Relaxed structures: BaAu2In

One point defect at a time was put into BaAu2In: Au vacancy; In interstitial. The perfect cell has 32 atoms. Its lattice was held, and the atoms relaxed.

A neutral Au vacancy in BaAu2In (R-3m), 32-atom cell, relaxed in r2SCAN:
{"group": "R3m", "cell": {"a": 9.583, "c": 33.566}, "sites": [["Au", "3a", 0, 0, 0.1019], ["Au", "3a", 0, 0, 0.398], ["Au", "3a", 0, 0, 0.8983], ["Au", "9b", 0.0001, 0.5, 0.6021], ["Au", "9b", 0.1667, 0.3334, 0.4357], ["Au", "9b", 0.1668, 0.3336, 0.7304], ["Au", "9b", 0.1688, 0.3377, 0.2319], ["Ba", "3a", 0, 0, 0.5031], ["Ba", "3a", 0, 0, 0.9996], ["Ba", "9b", 0.0003, 0.5001, 0.4994], ["Ba", "9b", 0.0061, 0.503, 0.0006], ["In", "3a", 0, 0, 0.2521], ["In", "3a", 0, 0, 0.7482], ["In", "9b", 0.0028, 0.5014, 0.2483], ["In", "9b", 0.1668, 0.3335, 0.0841]]}

A neutral Au vacancy in BaAu2In (R-3m), 32-atom cell, relaxed in PBEsol:
{"group": "R3m", "cell": {"a": 9.522, "c": 32.743}, "sites": [["Au", "3a", 0, 0, 0.3989], ["Au", "3a", 0, 0, 0.6016], ["Au", "3a", 0, 0, 0.8984], ["Au", "9b", 0, 0.5, 0.8974], ["Au", "9b", 0, 0.5, 0.6021], ["Au", "9b", 0.0008, 0.5004, 0.1016], ["Au", "9b", 0.1682, 0.3363, 0.7322], ["Ba", "3a", 0, 0, 0.0031], ["Ba", "3a", 0, 0, 0.4996], ["Ba", "9b", 0, 0.5, 0.9995], ["Ba", "9b", 0.0054, 0.5027, 0.5005], ["In", "3a", 0, 0, 0.2489], ["In", "3a", 0, 0, 0.753], ["In", "9b", 0.0039, 0.5019, 0.7476], ["In", "9b", 0.1667, 0.3335, 0.584]]}

A neutral In interstitial in BaAu2In (R-3m), 32-atom cell, relaxed in r2SCAN:
{"group": "R3m", "cell": {"a": 9.583, "c": 33.566}, "sites": [["Au", "3a", 0, 0, 0.0999], ["Au", "3a", 0, 0, 0.4023], ["Au", "3a", 0, 0, 0.6146], ["Au", "3a", 0, 0, 0.8876], ["Au", "9b", 0.0054, 0.5027, 0.6026], ["Au", "9b", 0.0072, 0.5036, 0.3981], ["Au", "9b", 0.1694, 0.3388, 0.233], ["Au", "9b", 0.1703, 0.3406, 0.4374], ["Ba", "3a", 0, 0, 0.5044], ["Ba", "3a", 0, 0, 0.9978], ["Ba", "9b", 0.0316, 0.5158, 0.9998], ["Ba", "9b", 0.1825, 0.365, 0.8358], ["In", "3a", 0, 0, 0.2511], ["In", "3a", 0, 0, 0.7058], ["In", "3a", 0, 0, 0.7965], ["In", "9b", 0.1667, 0.3333, 0.0845], ["In", "9b", 0.1667, 0.3334, 0.5844]]}

A neutral In interstitial in BaAu2In (R-3m), 32-atom cell, relaxed in PBEsol:
{"group": "R3m", "cell": {"a": 9.522, "c": 32.743}, "sites": [["Au", "3a", 0, 0, 0.117], ["Au", "3a", 0, 0, 0.392], ["Au", "3a", 0, 0, 0.6025], ["Au", "3a", 0, 0, 0.9065], ["Au", "9b", 0.0051, 0.5025, 0.1055], ["Au", "9b", 0.008, 0.504, 0.902], ["Au", "9b", 0.1692, 0.3384, 0.7368], ["Au", "9b", 0.1707, 0.3414, 0.9403], ["Ba", "3a", 0, 0, 0.0082], ["Ba", "3a", 0, 0, 0.5008], ["Ba", "9b", 0.033, 0.5165, 0.5034], ["Ba", "9b", 0.1832, 0.3664, 0.3389], ["In", "3a", 0, 0, 0.2081], ["In", "3a", 0, 0, 0.3009], ["In", "3a", 0, 0, 0.7545], ["In", "9b", 0, 0.5, 0.7545], ["In", "9b", 0.1667, 0.3333, 0.5878]]}
